Relaxed structures from a DFT study of interstitial H near the interface of HfO2/SiO2 on Si0.75Ge0.25(001) strained to Si

They can include metastable forms and reference structures, such as a clean host or a free molecule. Learned potentials proposed many of the starting structures, and made any amorphous part.

A periodic cell (Ge44H9Hf66O260Si200, charge -1), relaxed in HSE06:
579
Lattice="10.8885 10.8885 0 -10.8885 10.8885 0 1.0626 -0.3853 38.1647" pbc="T T T"
O -8.033 13.641 0.119
O 2.848 13.636 0.107
O -2.563 8.124 0.158
Si -1.404 9.262 0.206
Si -6.836 14.744 0.243
Si 4.046 14.736 0.231
O -2.561 19.012 0.156
Si -1.403 20.15 0.205
Si 2.009 7.058 0.288
Si -6.811 9.378 0.282
Si 4.081 9.384 0.285
Si 1.599 12.621 0.338
Si 2.004 17.94 0.295
Si 1.608 1.738 0.353
Si -3.674 6.976 0.416
Si -3.673 17.863 0.412
Si -1.744 3.557 0.501
Si -3.385 12.683 0.501
Si 7.5 12.679 0.502
Si -1.742 14.449 0.498
Si 0.26 8.137 1.502
Si 0.259 19.026 1.506
Si 3.07 5.504 1.643
Ge -5.291 8.18 1.639
Ge 5.599 8.18 1.637
Ge -8.046 10.934 1.553
Si -2.368 10.932 1.639
Ge 2.838 10.937 1.551
Si 8.522 10.931 1.64
Si -5.2 13.662 1.625
Si 5.684 13.662 1.621
Si 3.072 16.385 1.641
Ge -2.571 5.38 1.743
Ge -2.571 16.269 1.743
Ge 0.072 2.755 1.777
Ge 0.072 13.641 1.771
Si -6.578 12.254 2.938
Si 4.307 12.255 2.937
Ge 1.561 4.214 3.002
Si -1.061 6.782 2.954
Si -9.359 9.52 2.974
Si 1.528 9.519 2.973
Ge -3.863 9.612 2.975
Ge 7.027 9.611 2.975
Ge 1.562 15.097 3
Si -1.061 17.671 2.955
Si -3.967 4.092 3.139
Si -6.546 6.798 3.106
Si 4.343 6.801 3.108
Si -3.963 14.98 3.143
Si -1.114 1.286 3.175
Si -1.114 12.174 3.174
Ge -2.469 8.153 4.339
Ge -7.943 13.62 4.349
Ge -2.468 19.041 4.34
Si -2.532 2.714 4.421
Si 0.208 5.509 4.438
Si -7.964 8.198 4.367
Si 2.922 8.2 4.368
Si -5.264 10.93 4.378
Si 5.624 10.931 4.375
Si -2.53 13.6 4.425
Ge 2.946 13.62 4.352
Si 0.209 16.395 4.437
Si -5.229 5.475 4.514
Si -10.616 10.842 4.47
Si 0.27 10.841 4.47
Si -5.229 16.362 4.515
Si 1.577 6.854 5.748
Si -3.899 12.255 5.748
Si 6.988 12.259 5.744
Si 1.58 17.743 5.745
Si -1.145 4.096 5.772
Si 4.269 4.102 5.776
Si -3.832 6.83 5.816
Si -6.591 9.547 5.762
Si -1.134 9.515 5.766
Si 4.296 9.55 5.761
Si -9.286 12.256 5.796
Si 1.601 12.255 5.797
Si -1.144 14.983 5.774
Si 4.272 14.993 5.776
Si -3.833 17.719 5.816
Si -1.131 20.404 5.763
Si 0.225 2.736 7.148
Ge -2.519 10.888 7.128
Ge 8.373 10.893 7.12
Ge -5.262 13.608 7.137
Ge 5.631 13.613 7.137
Si -2.466 5.473 7.165
Ge 2.917 5.48 7.151
Ge 0.195 8.149 7.166
Si -5.215 8.198 7.157
Si 5.673 8.199 7.154
Si -7.908 10.933 7.158
Si 2.979 10.933 7.16
Si 0.225 13.623 7.151
Si -2.466 16.361 7.164
Ge 2.919 16.371 7.151
Ge 0.2 19.041 7.163
Si -1.133 1.371 8.505
Ge -3.871 4.123 8.536
Si 1.555 4.106 8.538
Si -6.552 6.819 8.526
Si 4.334 6.821 8.523
Si 7.024 9.544 8.543
Ge -9.301 9.573 8.534
Ge 1.583 9.571 8.533
Si -1.137 12.259 8.508
Ge -3.879 15.013 8.53
Si 1.556 14.998 8.536
Si -1.15 6.798 8.591
Si -3.866 9.535 8.555
Si -6.578 12.258 8.577
Si 4.309 12.266 8.571
Si -1.147 17.69 8.583
Si 0.168 0.014 9.895
Ge -2.503 2.698 9.938
Si 2.966 2.797 9.886
Si 0.223 5.448 9.942
Si -5.24 5.476 9.932
Si 5.643 5.478 9.929
Ge -7.901 8.178 9.94
Si -2.514 8.181 9.936
Ge 2.985 8.177 9.937
Si 8.381 8.195 9.917
Si -5.183 10.916 9.929
Si 0.16 10.895 9.895
Si 5.709 10.927 9.916
Ge -2.514 13.59 9.932
Si 2.966 13.691 9.885
Si 0.225 16.343 9.938
Si 1.58 1.395 11.116
Si 1.568 12.29 11.101
Si 6.997 6.851 11.25
Si -1.159 4.106 11.278
Si 4.322 4.122 11.338
Si -3.888 6.825 11.278
Si 1.584 6.809 11.309
Si -1.177 9.547 11.334
Si -6.491 9.552 11.283
Si 4.391 9.571 11.262
Si 9.717 9.553 11.323
Si -1.176 15.012 11.261
Si 4.329 15.011 11.339
Si 1.585 17.703 11.311
Si -3.87 12.237 11.382
Si 7.021 12.237 11.381
Ge 0.215 2.661 12.537
Ge -7.909 10.99 12.498
Ge 2.971 11.003 12.48
Ge 0.184 13.552 12.508
Ge -2.547 5.457 12.679
Si 3 5.547 12.691
Si 0.227 8.182 12.657
Ge 5.709 8.213 12.72
Si -5.212 13.632 12.741
Si 5.681 13.63 12.745
Ge -2.547 16.391 12.655
Si 3.007 16.438 12.687
Si 0.231 19.086 12.655
Ge -5.182 8.182 12.753
Si -2.535 10.866 12.781
Si 8.363 10.868 12.772
Si 1.657 9.605 13.848
Ge 1.581 14.973 13.832
Ge 1.61 4.077 13.884
Si -9.22 9.59 13.87
Si -1.119 6.831 14.033
Si -1.103 12.217 14.029
Si 4.298 12.236 14.042
Si 9.807 12.194 14.031
Si -1.133 17.764 14.034
Si -6.571 12.219 14.053
Si -3.906 15.034 14.116
Si -6.632 6.909 14.2
Si 4.256 6.949 14.155
Si 7 14.978 14.164
Ge -3.819 9.517 14.338
Ge 7.06 9.536 14.322
Si 2.683 2.497 15.231
Si 0.041 5.196 15.206
Si 2.646 13.409 15.193
Si -2.165 13.903 15.233
Si 0.052 16.128 15.167
Si 0.574 0.176 15.291
Si -2.152 2.931 15.295
Si 3.285 8.809 15.319
Si 0.562 11.079 15.269
Si 5.852 5.804 15.431
Si -7.61 8.777 15.357
Si -5.802 10.421 15.375
Si 5.084 10.447 15.357
Si -5.023 5.748 15.468
Si -2.59 7.807 15.592
Si 8.281 7.85 15.606
O 1.585 1.388 15.691
O -1.06 4.082 15.745
O 1.576 12.283 15.697
O -1.058 15.025 15.705
O -3.79 6.744 15.842
O 7.099 6.763 15.873
H 0.798 5.81 16.314
H 0.816 16.724 16.282
O 3.057 14.236 16.522
O 3.113 3.225 16.608
O 8.242 12.998 16.618
O -2.723 13.171 16.576
O 0.324 10.255 16.669
O 0.36 21.18 16.72
O 5.09 5.491 16.838
O -8.383 8.683 16.828
O 2.533 8.716 16.802
H -5.562 10.862 16.779
H 5.324 10.871 16.766
O 5.192 16.314 16.911
O -1.91 8.007 17.068
O -1.942 19.004 17.082
Si 1.303 9.382 17.649
Si 1.333 20.307 17.707
O 6.476 14.322 17.886
H -2.4 10.417 18.039
O -4.389 14.569 17.968
Si 2.619 3.356 18.145
O -0.771 5.861 18.137
Si 7.883 13.544 18.105
Si -3.004 13.751 18.058
Si 2.611 14.29 18.076
O -0.762 16.885 18.137
O 1.089 3.929 18.213
Si 5.302 4.731 18.244
O 1.114 14.935 18.223
Si -1.019 7.444 18.313
O 0.399 8.218 18.302
Si 5.38 15.454 18.265
Si -1.066 18.458 18.348
O 0.352 19.227 18.398
O -1.628 14.478 18.522
O -1.657 3.447 18.567
O 2.65 12.79 18.641
O 3.871 15.062 18.75
O 3.835 4.255 18.759
Si -0.367 4.429 18.797
O 1.912 10.292 18.835
Si -0.342 15.454 18.777
O -8.837 10.299 18.855
O -8.166 12.817 18.862
O -3.372 12.546 19.04
O 7.488 12.368 19.115
Si -2.912 11.02 19.271
O 5.908 5.634 19.438
O -4.821 5.316 19.502
Si 2.04 11.695 19.64
O -1.777 7.703 19.73
O -1.895 18.668 19.747
O -4.193 10.175 19.796
Si -8.783 11.644 19.776
O 0.569 12.26 20.037
O 0.567 1.196 20.079
O 6.637 10.071 20.111
O -0.182 4.625 20.371
O -1.709 11.122 20.356
Si 7.536 11.406 20.403
O -0.198 15.631 20.361
O 9.123 11.08 20.599
Si -4.488 4.864 21.031
O 2.925 11.538 20.973
Si -4.549 16.123 20.953
O -7.971 11.475 21.148
Si -0.565 11.93 21.121
Si -0.5 0.949 21.239
O -3.044 4.176 21.236
O -3.129 15.405 21.183
Si -1.792 7.839 21.342
Si -1.701 18.881 21.35
Hf 5.967 8.824 21.467
O 6.381 6.706 21.645
Hf -4.652 9.623 21.596
O 5.218 14.75 21.586
O -5.671 15.129 21.597
O -0.429 19.691 21.71
O 3.146 5.792 21.808
O 7.079 12.048 21.802
O 3.483 16.725 21.819
O -4.584 6.199 21.869
O 4.104 8.24 21.894
O -3.257 8.258 21.947
O -0.781 8.88 21.925
Hf -1.25 15.362 21.944
Hf -1.193 4.365 21.996
O -0.995 13.285 21.977
O -0.839 2.325 22.088
O 1.895 18.782 22.14
O -1.642 6.433 22.174
O 1.501 7.804 22.203
O -6.358 8.376 22.246
O 7.871 8.61 22.179
O -1.652 17.45 22.177
O 2.759 14.125 22.342
O 2.876 3.16 22.413
Si 3.835 4.442 22.382
O 0.053 11.156 22.403
Si 3.911 15.256 22.367
Si 2.952 7.258 22.452
O -3.455 10.88 22.457
O 10.998 11.068 22.524
Si 3.313 18.187 22.486
O 5.362 10.274 22.741
O -5.897 10.728 22.914
Hf 3.072 11.957 22.888
Hf -7.633 11.967 23.083
Hf 0.806 20.071 23.222
O 0.372 4.768 23.332
Hf 0.6 9.25 23.252
O 0.309 15.691 23.278
Hf -3.433 6.541 23.448
O 2.536 10.012 23.392
Hf 7.55 6.72 23.485
O -8.298 10.005 23.634
Hf 6.55 11.74 23.689
O 4.825 12.799 23.74
O 1.479 12.712 23.792
O 1.564 1.813 23.924
O -4.471 16.002 23.939
O 3.763 4.747 24.014
Hf -4.37 11.756 23.956
Hf -0.555 12.449 24.024
O -5.929 13.081 23.987
O 3.823 15.472 24.025
Hf -0.443 1.5 24.127
O -2.061 4.787 24.107
O -4.449 4.891 24.125
O 3.274 7.325 24.139
O -2.598 13.012 24.144
O -2.096 15.81 24.095
O 5.826 7.688 24.163
O 8.392 12.823 24.2
O 3.401 18.1 24.189
Hf -6.427 9.188 24.317
Hf 4.356 9.268 24.297
Hf 1.794 14.721 24.282
Hf 1.832 3.816 24.371
O -4.973 7.543 24.383
O 0.598 18.668 24.712
O 0.521 7.827 24.765
Hf -0.534 6.001 24.876
O -2.184 7.382 24.934
O 10.627 10.593 24.938
O -0.33 10.662 24.859
Hf -0.499 16.919 24.876
O -2.164 18.366 24.946
Hf 4.997 6.004 25.123
O -4.701 10.109 25.117
O 6.166 10.173 25.066
Hf -3.453 14.591 25.132
O 3.646 11.197 25.246
Hf 7.505 14.443 25.242
Hf 5.025 16.768 25.213
O -7.162 11.37 25.362
O 0.049 13.938 25.367
O 0.087 3.056 25.458
O 1.323 5.506 25.631
O 1.339 16.355 25.588
O 6.525 12.56 25.691
O -4.288 12.527 25.93
Hf 4.486 13.081 25.852
O 2.644 13.872 25.997
O -5.316 15.009 26.046
O 2.694 3.037 26.108
Hf 2.076 7.347 26.11
Hf 2.129 18.193 26.144
O -7.232 8.77 26.175
O 3.654 8.78 26.198
Hf -6.32 13.163 26.173
O 5.53 14.851 26.228
O 6.675 6.288 26.468
O 3.693 6.068 26.648
O -4.225 6.214 26.574
O -2.321 9.732 26.694
O 8.559 9.768 26.707
O 3.695 16.915 26.69
O -1.153 5.961 26.774
O -1.121 16.891 26.758
Hf -2.635 7.537 26.911
Hf 8.266 7.579 26.945
Hf -0.429 10.451 26.914
Hf 6.772 10.626 26.933
O 1.198 9.128 27.005
Hf 10.492 10.417 26.953
Hf -4.117 10.61 27.018
O 1.405 11.669 27.015
O 1.225 19.974 27.02
O 1.425 0.762 27.077
O -2.928 3.72 27.143
Hf -7.894 10.456 27.063
Hf 2.961 10.476 27.083
O -2.934 14.647 27.051
O 9.899 12.331 27.235
O -1.002 12.364 27.2
Hf 0.905 2.699 27.324
Hf 0.878 13.606 27.268
O 4.635 11.799 27.514
O -6.144 11.563 27.632
O 6.462 8.785 27.722
O -4.422 8.764 27.779
Hf -4.438 15.741 27.993
Hf 6.466 15.765 28.123
O 1.846 6.92 28.206
O -0.985 7.893 28.2
O 1.865 17.756 28.208
O -0.969 18.811 28.201
O -5.91 14.18 28.291
O -0.519 3.887 28.396
O 7.22 12.004 28.361
O -0.539 14.798 28.357
O 2.24 3.778 28.501
O -3.571 11.898 28.486
Hf -2.066 13.391 28.536
O 2.211 14.641 28.451
Hf 3.227 5.536 28.614
Hf 8.852 13.357 28.573
Hf 3.314 16.344 28.658
O -2.919 17.025 28.68
O -2.906 6.117 28.766
O 4.844 14.551 28.751
Hf -0.983 5.835 28.911
Hf -0.982 16.74 28.9
O 5.14 6.279 28.981
O -5.734 6.36 29.044
O -8.14 9.657 29.026
O 2.683 9.69 29.031
O -0.335 10.331 29.011
Hf 0.731 8.517 29.125
O 10.599 10.304 29.059
Hf 0.804 19.378 29.128
Hf -5.282 12.599 29.425
Hf 5.554 12.75 29.376
Hf 5.728 8.253 29.535
O 0.894 12.738 29.526
O 0.903 1.853 29.564
Hf -5.159 8.279 29.592
O -3.653 14.336 29.571
O 7.26 14.299 29.612
O 5.345 10.389 29.77
O -5.512 10.423 29.935
O -7.192 12.341 30.092
O 3.701 12.339 30.085
O 0.139 6.917 30.281
Hf 2.335 13.832 30.339
O 0.131 17.818 30.279
Hf 2.351 2.942 30.374
O -1.643 12.782 30.436
O 2.92 5.08 30.531
O 7.327 8.173 30.542
O 9.245 12.722 30.467
O 2.802 15.985 30.535
O -3.547 8.162 30.577
Hf -7.362 10.3 30.704
Hf 3.563 10.308 30.662
Hf -0.041 11.37 30.732
Hf 10.874 11.349 30.76
O -1.384 4.608 30.944
O -1.378 15.519 30.918
O 4.363 8.408 31.032
O 0.829 9.344 31.038
O -6.548 8.415 31.078
O 0.937 20.217 31.051
O 5.838 13.314 31.433
O -5.075 13.375 31.423
Hf -2.995 14.116 31.549
Hf 7.901 14.088 31.582
O 1.928 0.808 31.804
O 1.05 3.68 31.818
O 1.906 11.695 31.768
O 1.039 14.529 31.822
Si -0.328 4.465 32.141
Si -3.206 8.379 32.133
Si 7.686 8.386 32.099
Si -0.327 15.344 32.119
O 3.477 3.36 32.249
O 3.501 14.262 32.199
O -3.843 4.887 32.267
Hf 0.237 7.837 32.292
O -3.831 15.803 32.252
Hf 0.255 18.72 32.288
O 2.367 7.192 32.422
O -1.748 7.818 32.397
O -1.045 10.979 32.435
O -1.74 18.723 32.356
O -3.45 9.925 32.505
O 7.442 9.933 32.477
O 9.866 10.936 32.457
O 2.366 18.066 32.453
Hf 2.489 5.168 32.607
Hf 2.482 16.04 32.617
Si -6.085 13.47 32.699
Si 4.799 13.456 32.68
O 0.326 5.785 32.785
O 3.207 9.813 32.844
O -3.112 12.579 32.791
O 7.812 12.566 32.836
O 0.328 16.663 32.767
O 6.484 7.576 32.931
O -7.674 9.814 32.9
O -4.412 7.563 32.954
O 4.715 5.931 33.11
Hf -6.854 7.916 33.138
Hf 4.036 7.924 33.111
Si -2.509 11.123 33.087
Si 8.398 11.099 33.1
Si 2.712 11.329 33.146
O -6.652 11.999 33.102
O 4.208 11.995 33.078
O 4.709 16.806 33.124
Si -8.149 11.336 33.184
O -1.131 14.442 33.239
O -1.111 3.546 33.26
Si -4.534 5.907 33.272
Si 6.362 5.925 33.261
O -5.478 14.195 34.029
O 5.401 14.174 34.016
O 0.286 8.686 34.094
O 0.287 19.564 34.093
O 1.913 0.753 34.502
O 1.9 11.628 34.475
O 2.427 5.181 34.573
O 2.409 16.052 34.586
O -3.714 5.809 34.682
O -2.646 10.943 34.713
O 8.245 10.908 34.725
O -3.717 16.714 34.675
Si -0.91 3.397 34.912
Si -0.917 14.293 34.892
O 3.404 7.593 34.974
O 3.399 18.461 34.999
O 0.604 13.733 35.245
O 0.616 2.857 35.266
O -1.633 7.428 35.419
O 8.799 13.343 35.448
O -2.107 13.37 35.439
O -1.269 15.769 35.437
O -1.639 18.326 35.416
O 3.475 2.52 35.524
O -1.275 4.869 35.457
Si -0.139 8.107 35.524
O 3.469 13.385 35.508
Si 5.093 13.645 35.538
Si -0.141 18.993 35.525
Si 1.95 1.93 35.618
Si -2.412 6.027 35.633
Si 2.433 6.428 35.592
Si 1.939 12.803 35.597
Si -5.791 13.666 35.55
Si -2.411 16.921 35.625
Si 2.42 17.3 35.604
Si -3.097 12.111 35.725
Si 7.794 12.091 35.724
O -4.707 12.442 35.684
O 6.186 12.428 35.672
O 0.929 6.955 35.892
O 0.918 17.835 35.901
O -0.082 9.181 36.776
O 5.429 14.639 36.791
O -5.452 14.656 36.805
O -0.08 20.07 36.775
O 1.867 1.233 37.078
O 2.846 5.861 37.064
O -3.027 5.97 37.135
O 1.858 12.113 37.062
O 2.83 16.734 37.079
O -3.02 16.854 37.13
H -5.101 9.567 37.24
H 5.794 9.575 37.245
O -2.783 11.647 37.232
O 8.096 11.637 37.237
H -0.185 14.507 37.348
H -0.183 3.618 37.355
O -6.859 7.894 37.98
O 4.032 7.903 37.978
